Relaxed point defects in KBa3Ga5Se10Cl2 (P1)

Each is one defect in a periodic cell, named by the atoms that it adds and removes. Nearby atoms may have rearranged, and its site needn't be the most stable one. Unless it was free, the lattice is the bulk crystal's, which may come from another functional.

Ga in place of one Ba atom (Ba8Cl6Ga16K3Se30, charge -1), relaxed in r2SCAN+rVV10:
63
Lattice="-4.382 -4.3393 7.8248 -8.6076 8.6364 0.0441 -12.8261 -4.2809 -7.7283" pbc="T T T"
Se -15.59 2.905 -5.58
Cl -14.014 -2.18 -5.499
Se -17.528 -0.641 -5.457
Se -19.078 4.803 -5.408
Ga -20.021 2.911 -4.306
Ga -16.662 1.243 -4.23
Ba -16.105 -3.422 -3.458
Ba -20.494 -1.017 -3.481
Ba -11.91 -0.99 -3.516
Ba -15.923 5.427 -3.391
Se -13.017 -4.745 -2.865
Se -9.796 1.91 -2.867
Se -12.973 3.885 -2.856
Se -15.035 0.179 -2.846
Se -18.449 1.92 -2.801
Cl -18.322 -2.244 -1.674
Cl -9.712 -2.239 -1.747
Ga -14.062 2.056 -1.72
Ga -22.65 2.042 -1.634
Se -7.293 3.128 -0.722
Se -15.884 -5.523 -0.561
Se -13.827 -2.327 -0.622
Se -5.333 -2.32 -0.633
Se -3.577 1.101 -0.572
Se -15.92 3.145 -0.628
Se -22.419 -2.303 -0.539
Se -20.811 1.046 -0.462
Se -12.223 1.043 -0.538
Ba -10.875 -4.48 0.022
Ba -10.896 4.202 -0.008
K -17.224 0.056 0.097
K -8.706 0.065 0.058
Ba -19.466 -4.466 0.157
Ga -14.846 -3.915 0.835
Ga -4.609 -0.56 0.801
Ga -6.272 4.69 0.754
Ga -13.228 -0.585 0.908
Ga -14.879 4.687 0.876
Ga -21.832 -0.561 0.99
Se -8.16 5.592 1.916
Se -16.748 -3 1.968
Se -2.72 -1.479 1.991
Se -8.154 -3.11 2.058
Se -11.334 -1.465 2.118
Se -6.257 0.464 2.23
Cl -18.384 2.14 2.205
Cl -9.761 2.14 2.204
Se -13.271 -4.992 2.311
Se -13.259 3.661 2.31
Se -14.794 0.483 2.356
Ga -7.135 -1.417 3.436
Ga -12.396 -3.093 3.512
Ga -15.745 -1.392 3.471
Ga -12.389 5.547 3.478
Ga -16.725 3.421 4.026
Ba -11.85 1.045 4.308
Se -10.73 -4.136 4.872
Se -5.403 -2.125 4.897
Se -8.74 -0.413 4.904
Se -10.776 4.49 4.898
Ga -9.776 -2.272 6.062
Cl -14.073 2.013 6.07
K -4.533 -4.306 7.765

Ga in place of one Ba atom (Ba8Cl6Ga16K3Se30, charge +2, atomic moments summing to 0.7 μB), relaxed in r2SCAN+rVV10:
63
Lattice="-4.382 -4.3393 7.8248 -8.6076 8.6364 0.0441 -12.8261 -4.2809 -7.7283" pbc="T T T"
Se -15.547 2.95 -5.551
Cl -13.929 -2.195 -5.495
Se -17.562 -0.663 -5.415
Se -19.032 4.785 -5.305
Ga -20.004 2.861 -4.296
Ga -16.625 1.265 -4.217
Ba -11.775 -1.011 -3.541
Ba -15.948 -3.157 -3.36
Ba -20.616 -1.028 -3.354
Ba -15.768 5.481 -3.408
Se -13.048 -4.84 -2.888
Se -14.969 0.172 -2.905
Se -9.614 1.807 -2.891
Se -12.853 3.84 -2.857
Se -18.477 1.755 -2.809
Cl -9.534 -2.159 -1.769
Ga -13.984 2.033 -1.77
Ga -22.783 1.996 -1.671
Cl -18.327 -2.212 -1.648
Se -15.907 3.191 -0.807
Se -16.011 -5.506 -0.655
Se -13.747 -2.369 -0.671
Se -5.138 -2.234 -0.703
Se -12.159 1.013 -0.589
Se -7.316 3.103 -0.637
Se -22.424 -2.333 -0.462
Se -20.911 1.037 -0.483
Ba -10.892 -4.464 -0.238
Se -3.66 1.322 -0.151
K -17.033 0.014 0.039
Ba -10.818 4.193 -0.03
K -0.095 -0.062 0.106
K -8.799 0.183 0.184
Ba -19.365 -4.244 0.4
Ga -14.788 4.699 0.65
Ga -14.806 -3.979 0.751
Ga -6.317 4.7 0.826
Ga -13.147 -0.618 0.856
Ga -21.84 -0.566 1.035
Ga -4.629 -0.637 0.974
Se -8.158 -2.884 1.643
Se -16.622 -3.036 1.99
Se -11.232 -1.477 2.04
Se -13.302 3.472 2.047
Se -8.224 5.56 1.971
Se -13.104 -5.045 2.199
Se -14.685 0.398 2.342
Cl -9.832 2.179 2.293
Se -2.94 -1.58 2.394
Se -6.18 0.399 2.496
Cl -17.599 2.374 2.671
Ga -12.296 -3.107 3.373
Ga -15.607 -1.451 3.495
Ga -7.216 -1.462 3.488
Ga -12.623 5.199 3.491
Ga -8.385 -4.307 3.551
Ba -11.904 0.95 4.333
Se -6.347 -3.394 4.74
Se -10.433 -4.013 4.829
Se -8.688 -0.354 4.977
Se -11.089 4.371 5.095
Cl -14.113 2.051 6.059
Ga -9.73 -2.117 6.215
